Relaxed crystal structures

TlSc(SO4)2 (P-3m1), relaxed in r2SCAN:
{"group": "P-3m1", "cell": {"a": 5.263, "c": 7.965}, "sites": [["Tl", "1a", 0, 0, 0], ["Sc", "1b", 0, 0, 0.5], ["S", "2d", "1/3", "2/3", 0.2775], ["O", "2d", "1/3", "2/3", 0.0958], ["O", "6i", 0.1811, 0.8189, 0.3431]]}

KSc(SO4)2 (C2/m), relaxed in r2SCAN:
{"group": "C2/m", "cell": {"a": 8.486, "b": 5.296, "c": 7.924, "beta": 94.02}, "sites": [["K", "2c", 0, 0, 0.5], ["Sc", "2a", 0, 0, 0], ["S", "4i", 0.3665, 0, 0.2127], ["O", "4i", 0.2353, 0, 0.0792], ["O", "4i", 0.3127, 0, 0.3818], ["O", "8j", 0.4655, 0.2274, 0.1865]]}

RbSc(SO4)2 (P-3), relaxed in r2SCAN:
{"group": "P-3", "cell": {"a": 5.057, "c": 8.235}, "sites": [["Rb", "1a", 0, 0, 0], ["Sc", "1b", 0, 0, 0.5], ["S", "2d", "1/3", "2/3", 0.2856], ["O", "2d", "1/3", "2/3", 0.1098], ["O", "6g", 0.2737, 0.3662, 0.3486]]}

RbSc(SO4)2 (R-3), relaxed in r2SCAN:
{"group": "R-3", "cell": {"a": 5.011, "c": 24.337}, "sites": [["Rb", "3b", 0, 0, 0.5], ["Sc", "3a", 0, 0, 0], ["S", "6c", 0, 0, 0.2618], ["O", "6c", 0, 0, 0.2022], ["O", "18f", 0.7074, 0.6299, 0.0503]]}

KSc(SO4)2 (P-3), relaxed in r2SCAN:
{"group": "P-3", "cell": {"a": 5.021, "c": 7.884}, "sites": [["K", "1a", 0, 0, 0], ["Sc", "1b", 0, 0, 0.5], ["S", "2d", "1/3", "2/3", 0.274], ["O", "2d", "1/3", "2/3", 0.0906], ["O", "6g", 0.2767, 0.3652, 0.3402]]}

LiSc(SO4)2 (P42/m), relaxed in r2SCAN:
{"group": "P4_2/m", "cell": {"a": 7.95, "c": 5.361}, "sites": [["Li", "2e", 0, 0, 0.25], ["Sc", "2d", 0, 0.5, 0.5], ["S", "4j", 0.1517, 0.2813, 0], ["O", "4j", 0.3045, 0.1759, 0], ["O", "4j", 0.0025, 0.1711, 0], ["O", "8k", 0.1504, 0.3873, 0.2252]]}

BeSc2(SO4)4 (P-4), relaxed in r2SCAN:
{"group": "P-4", "cell": {"a": 7.975, "c": 5.278}, "sites": [["Be", "1a", 0, 0, 0], ["Sc", "2g", 0, 0.5, 0.2568], ["S", "4h", 0.1519, 0.274, 0.7703], ["O", "4h", 0.3088, 0.1788, 0.7541], ["O", "4h", 0.0085, 0.1586, 0.8086], ["O", "4h", 0.159, 0.3925, -0.0161], ["O", "4h", 0.127, 0.3664, 0.5331]]}

CsSc(SO4)2 (P-3), relaxed in r2SCAN:
{"group": "P-3", "cell": {"a": 5.116, "c": 8.685}, "sites": [["Cs", "1a", 0, 0, 0], ["Sc", "1b", 0, 0, 0.5], ["S", "2d", "1/3", "2/3", 0.2992], ["O", "2d", "1/3", "2/3", 0.1322], ["O", "6g", 0.2672, 0.3673, 0.3584]]}

RbSc(SO4)2 (C2/m), relaxed in r2SCAN:
{"group": "C2/m", "cell": {"a": 8.58, "b": 5.306, "c": 8.271, "beta": 94.43}, "sites": [["Rb", "2c", 0, 0, 0.5], ["Sc", "2a", 0, 0, 0], ["S", "4i", 0.3665, 0, 0.2037], ["O", "4i", 0.2328, 0, 0.0794], ["O", "4i", 0.3182, 0, 0.3676], ["O", "8j", 0.4635, 0.2268, 0.1765]]}

RbSc(SO4)2 (P-3c1), relaxed in r2SCAN:
{"group": "P-3c1", "cell": {"a": 5.057, "c": 16.474}, "sites": [["Rb", "2a", 0, 0, 0.25], ["Sc", "2b", 0, 0, 0], ["S", "4d", "1/3", "2/3", 0.8928], ["O", "4d", "1/3", "2/3", 0.8049], ["O", "12g", 0.2738, 0.3662, 0.9243]]}
